Relaxed surfaces of ScHf5N4 (C2/m)

Miller indices refer to the conventional cell with roughly a = 13.7 Å, b = 3.2 Å, c = 6.5 Å, beta = 104.2°. A slab's termination, or an adsorbate's site, needn't be the most stable one. Unless it was free, the lattice is the bulk crystal's, which may come from another functional.

A (11-2) slab with N added as an adsorbate (Hf20N17Sc4), relaxed in RPBE with the first 20 atoms held:
41
Lattice="7.0823 0 0 3.0794 8.7337 0 0 0 22.0727" pbc="T T F"
N 2.331 6.521 6.218
N 5.208 8.061 6.185
N 4.943 0.81 6.26
N 7.803 2.272 6.302
Hf 4.439 6.005 6.332
Sc 7.071 0.009 6.425
Hf 2.778 1.397 6.428
Hf 5.73 2.86 6.423
Hf 7.358 7.39 6.364
Hf 8.611 4.415 6.479
N 0.019 -0.001 8.642
Hf 5 0.731 8.594
N 2.851 1.474 8.591
N 5.733 2.891 8.608
N 8.561 4.375 8.621
Hf 2.319 6.574 8.64
Hf 5.225 8.02 8.587
Sc 7.827 2.153 8.696
Hf 3.582 3.604 8.706
Hf 6.397 5.085 8.667
Hf 2.909 1.424 10.892
Hf 5.759 2.927 10.851
Sc 8.591 4.383 10.874
Hf 10.108 8.675 10.916
N 0.766 2.155 10.972
N 3.595 3.609 10.996
N 6.489 5.046 11.005
Hf 4.342 5.788 10.977
N 9.328 6.528 10.952
Hf 7.199 7.232 10.954
Hf 0.79 2.086 13.11
Hf 3.558 3.595 13.135
Hf 4.868 0.524 13.247
Hf 6.541 5.159 13.153
Sc 2.309 6.523 13.157
Hf 5.116 7.968 13.161
N 7.012 0.01 13.318
N 2.83 1.432 13.327
N 1.512 4.264 13.262
N 4.405 5.703 13.316
N 7.241 7.196 13.375

A (100) slab with N added as an adsorbate (Hf20N17Sc4), relaxed in RPBE with the first 26 atoms held:
41
Lattice="6.5293 0 0 0 6.5672 0 0 0 26.2231" pbc="T T F"
N 0 3.17 6.198
N 3.265 3.17 6.198
Hf 1.632 1.623 6.373
Hf 4.897 1.623 6.373
Hf 1.632 4.727 6.393
Hf 4.897 4.727 6.393
N 1.632 1.534 8.481
N 4.897 1.534 8.481
N 1.632 4.8 8.536
N 4.897 4.8 8.536
Hf 0 6.445 8.532
Hf 3.265 6.445 8.532
Sc 0 3.182 8.551
Sc 3.265 3.182 8.551
Hf 1.632 1.595 10.693
Hf 4.897 1.595 10.693
N 0 3.15 10.774
N 3.265 3.15 10.774
Hf 1.632 4.717 10.761
Hf 4.897 4.717 10.761
N 1.632 1.495 12.949
N 4.897 1.495 12.949
Hf 0 3.049 13.03
Hf 3.265 3.049 13.03
Hf 0 6.494 12.962
Hf 3.265 6.494 12.962
Sc 1.632 1.463 15.191
Sc 4.897 1.465 15.17
Hf 1.632 4.771 15.155
Hf 4.897 4.767 15.189
N 3.283 6.411 15.219
N 6.511 6.411 15.219
N 3.28 3.114 15.262
N 6.514 3.114 15.262
Hf 3.31 6.45 17.343
Hf 6.485 6.451 17.343
Hf 3.31 3.065 17.36
Hf 6.484 3.066 17.36
N 4.897 1.476 17.483
N 4.897 4.762 17.528
N 1.632 1.481 17.572

A (11-2) slab with H added as an adsorbate (HHf20N16Sc4), relaxed in RPBE with the first 20 atoms held:
41
Lattice="7.0823 0 0 3.0794 8.7337 0 0 0 22.0727" pbc="T T F"
N 2.33 6.522 6.218
N 5.208 8.061 6.185
N 4.943 0.81 6.261
N 7.803 2.272 6.302
Hf 4.439 6.005 6.332
Sc 7.071 0.009 6.425
Hf 2.778 1.397 6.428
Hf 5.73 2.86 6.423
Hf 7.358 7.391 6.364
Hf 8.61 4.415 6.479
N 0.019 0 8.642
Hf 5 0.731 8.594
N 2.851 1.474 8.591
N 5.733 2.891 8.608
N 8.561 4.375 8.621
Hf 2.319 6.574 8.64
Hf 5.225 8.021 8.587
Sc 7.827 2.153 8.696
Hf 3.582 3.604 8.705
Hf 6.397 5.085 8.667
Hf 2.958 1.433 10.907
Hf 5.752 2.936 10.87
Sc 8.601 4.37 10.879
N 9.31 6.533 10.949
Hf 10.091 8.69 10.924
N 0.779 2.145 10.95
N 3.606 3.622 10.985
N 6.49 5.052 10.98
Hf 4.333 5.796 10.978
Hf 7.186 7.23 10.972
Hf 7.804 2.11 13.063
Hf 6.569 5.138 13.128
Hf 3.645 3.623 13.189
Sc 9.341 6.523 13.156
Hf 5.04 7.863 13.195
N 6.979 0.017 13.339
Hf 4.839 0.574 13.312
N 1.538 4.234 13.282
N 4.402 5.708 13.315
N 7.199 7.214 13.379
H 4.304 2.186 14.486

A (11-2) slab with H added as an adsorbate (HHf20N16Sc4), relaxed in RPBE with the first 20 atoms held:
41
Lattice="7.0823 0 0 3.0794 8.7337 0 0 0 22.0727" pbc="T T F"
N 2.33 6.522 6.218
N 5.208 8.061 6.185
N 4.943 0.81 6.261
N 7.803 2.272 6.302
Hf 4.439 6.005 6.332
Sc 7.071 0.009 6.425
Hf 2.778 1.397 6.428
Hf 5.73 2.86 6.423
Hf 7.358 7.391 6.364
Hf 8.61 4.415 6.479
N 0.019 0 8.642
Hf 5 0.731 8.594
N 2.851 1.474 8.591
N 5.733 2.891 8.608
N 8.561 4.375 8.621
Hf 2.319 6.574 8.64
Hf 5.225 8.021 8.587
Sc 7.827 2.153 8.696
Hf 3.582 3.604 8.705
Hf 6.397 5.085 8.667
Hf 2.95 1.433 10.915
N 0.78 2.145 10.949
Hf 5.759 2.92 10.854
Sc 8.597 4.37 10.871
N 9.314 6.525 10.932
Hf 10.086 8.692 10.932
N 3.611 3.633 10.965
N 6.487 5.045 10.984
Hf 4.337 5.803 10.973
Hf 7.194 7.237 10.984
H 5.887 3.067 13.037
Hf 0.746 2.116 13.091
Hf 3.597 3.663 13.148
Hf 6.558 5.138 13.135
Sc 9.348 6.506 13.152
Hf 5.046 7.863 13.215
Hf 4.88 0.484 13.269
N 1.538 4.248 13.278
N 4.389 5.711 13.312
N 6.995 0 13.354
N 7.207 7.198 13.415

A (100) slab with H added as an adsorbate (HHf20N16Sc4), relaxed in RPBE with the first 20 atoms held:
41
Lattice="6.5293 0 0 0 6.5672 0 0 0 26.2231" pbc="T T F"
N 0 3.17 6.198
N 3.265 3.17 6.198
Hf 1.632 1.623 6.373
Hf 4.897 1.623 6.373
Hf 1.632 4.727 6.393
Hf 4.897 4.727 6.393
N 1.632 1.534 8.481
N 4.897 1.534 8.481
N 1.632 4.8 8.536
N 4.897 4.8 8.536
Hf 0 6.445 8.532
Hf 3.265 6.445 8.532
Sc 0 3.182 8.551
Sc 3.265 3.182 8.551
Hf 1.632 1.595 10.693
Hf 4.897 1.595 10.693
N 0 3.15 10.774
N 3.265 3.15 10.774
Hf 1.632 4.717 10.761
Hf 4.897 4.717 10.761
N 1.635 1.497 12.957
N 4.895 1.497 12.957
Hf 0 3.048 13.035
Hf 3.264 3.051 13.027
Hf 0 6.498 12.963
Hf 3.265 6.499 12.955
Sc 1.623 1.466 15.182
Sc 4.906 1.466 15.182
N 3.265 3.11 15.236
Hf 1.629 4.769 15.212
Hf 4.9 4.769 15.211
N 0 6.421 15.21
N 3.265 6.418 15.185
N 0 3.107 15.258
Hf 3.265 3.012 17.331
Hf 3.265 6.497 17.31
Hf 0 3.095 17.4
Hf 0 6.428 17.384
N 1.62 1.479 17.534
N 4.91 1.479 17.534
H 6.529 4.769 18.598

A (100) slab with H added as an adsorbate (HHf20N16Sc4), relaxed in RPBE with the first 20 atoms held:
41
Lattice="6.5293 0 0 0 6.5672 0 0 0 26.2231" pbc="T T F"
N 0 3.17 6.198
N 3.265 3.17 6.198
Hf 1.632 1.623 6.373
Hf 4.897 1.623 6.373
Hf 1.632 4.727 6.393
Hf 4.897 4.727 6.393
N 1.632 1.534 8.481
N 4.897 1.534 8.481
N 1.632 4.8 8.536
N 4.897 4.8 8.536
Hf 0 6.445 8.532
Hf 3.265 6.445 8.532
Sc 0 3.182 8.551
Sc 3.265 3.182 8.551
Hf 1.632 1.595 10.693
Hf 4.897 1.595 10.693
N 0 3.15 10.774
N 3.265 3.15 10.774
Hf 1.632 4.717 10.761
Hf 4.897 4.717 10.761
N 1.632 1.497 12.95
N 4.897 1.498 12.957
Hf -0.001 3.049 13.03
Hf 3.265 3.049 13.03
Hf 0 6.498 12.957
Hf 3.265 6.498 12.957
Hf 1.632 4.769 15.147
Sc 1.632 1.468 15.175
Sc 4.897 1.466 15.176
N 3.266 3.119 15.243
N 6.528 3.119 15.243
Hf 4.897 4.769 15.198
N 3.265 6.411 15.192
N 6.529 6.411 15.192
H 1.632 4.757 17.223
Hf 3.266 6.5 17.339
Hf 6.528 6.5 17.339
Hf 0.001 3.02 17.357
Hf 3.263 3.02 17.357
N 1.632 1.477 17.549
N 4.897 1.479 17.557
